Relaxed structures: BaMgPF

In BaMgPF, every P atom was replaced by N, As or Sb. Each began in the structure of BaMgPF, and the atoms and the lattice relaxed within its symmetry.

BaMgPF (P4/nmm), relaxed in rev-vdW-DF2 (CP2K):
{"group": "P4/nmm", "origin": 2, "cell": {"a": 4.339, "c": 9.611}, "sites": [["Ba", "2c", 0.25, 0.25, 0.6608], ["F", "2b", 0.25, 0.75, 0.5], ["Mg", "2a", 0.25, 0.75, 0], ["P", "2c", 0.25, 0.25, 0.1553]]}

BaMgNF (P4/nmm), relaxed in PBEsol (our DFT code):
{"group": "P4/nmm", "origin": 2, "cell": {"a": 3.87, "c": 8.87}, "sites": [["Ba", "2c", 0.25, 0.25, 0.6894], ["F", "2b", 0.25, 0.75, 0.5], ["Mg", "2a", 0.25, 0.75, 0], ["N", "2c", 0.25, 0.25, 0.1082]]}

BaMgNF (P4/nmm), relaxed in rev-vdW-DF2 (CP2K):
{"group": "P4/nmm", "origin": 2, "cell": {"a": 3.946, "c": 9.056}, "sites": [["Ba", "2c", 0.25, 0.25, 0.6892], ["F", "2b", 0.25, 0.75, 0.5], ["Mg", "2a", 0.25, 0.75, 0], ["N", "2c", 0.25, 0.25, 0.1063]]}

BaMgAsF (P4/nmm), relaxed in rev-vdW-DF2 (CP2K):
{"group": "P4/nmm", "origin": 2, "cell": {"a": 4.429, "c": 9.684}, "sites": [["As", "2c", 0.25, 0.25, 0.164], ["Ba", "2c", 0.25, 0.25, 0.6549], ["F", "2b", 0.25, 0.75, 0.5], ["Mg", "2a", 0.25, 0.75, 0]]}

BaMgSbF (P4/nmm), relaxed in rev-vdW-DF2 (CP2K):
{"group": "P4/nmm", "origin": 2, "cell": {"a": 4.638, "c": 9.919}, "sites": [["Ba", "2c", 0.25, 0.25, 0.6408], ["F", "2b", 0.25, 0.75, 0.5], ["Mg", "2a", 0.25, 0.75, 0], ["Sb", "2c", 0.25, 0.25, 0.1792]]}

BaMgAsF (P4/nmm), held on the lattice of BaMgPF, relaxed in r2SCAN (our DFT code):
{"group": "P4/nmm", "origin": 2, "cell": {"a": 4.319, "c": 9.519}, "sites": [["As", "2c", 0.25, 0.25, 0.162], ["Ba", "2c", 0.25, 0.25, 0.6562], ["F", "2b", 0.25, 0.75, 0.5], ["Mg", "2a", 0.25, 0.75, 0]]}

BaMgAsF (P4/nmm), held on the lattice of BaMgPF, relaxed in PBEsol (our DFT code):
{"group": "P4/nmm", "origin": 2, "cell": {"a": 4.286, "c": 9.378}, "sites": [["As", "2c", 0.25, 0.25, 0.1669], ["Ba", "2c", 0.25, 0.25, 0.6563], ["F", "2b", 0.25, 0.75, 0.5], ["Mg", "2a", 0.25, 0.75, 0]]}

BaMgAsF (P4/nmm), held on the lattice of BaMgPF, relaxed in rev-vdW-DF2 (CP2K):
{"group": "P4/nmm", "origin": 2, "cell": {"a": 4.339, "c": 9.613}, "sites": [["As", "2c", 0.25, 0.25, 0.1658], ["Ba", "2c", 0.25, 0.25, 0.6573], ["F", "2b", 0.25, 0.75, 0.5], ["Mg", "2a", 0.25, 0.75, 0]]}
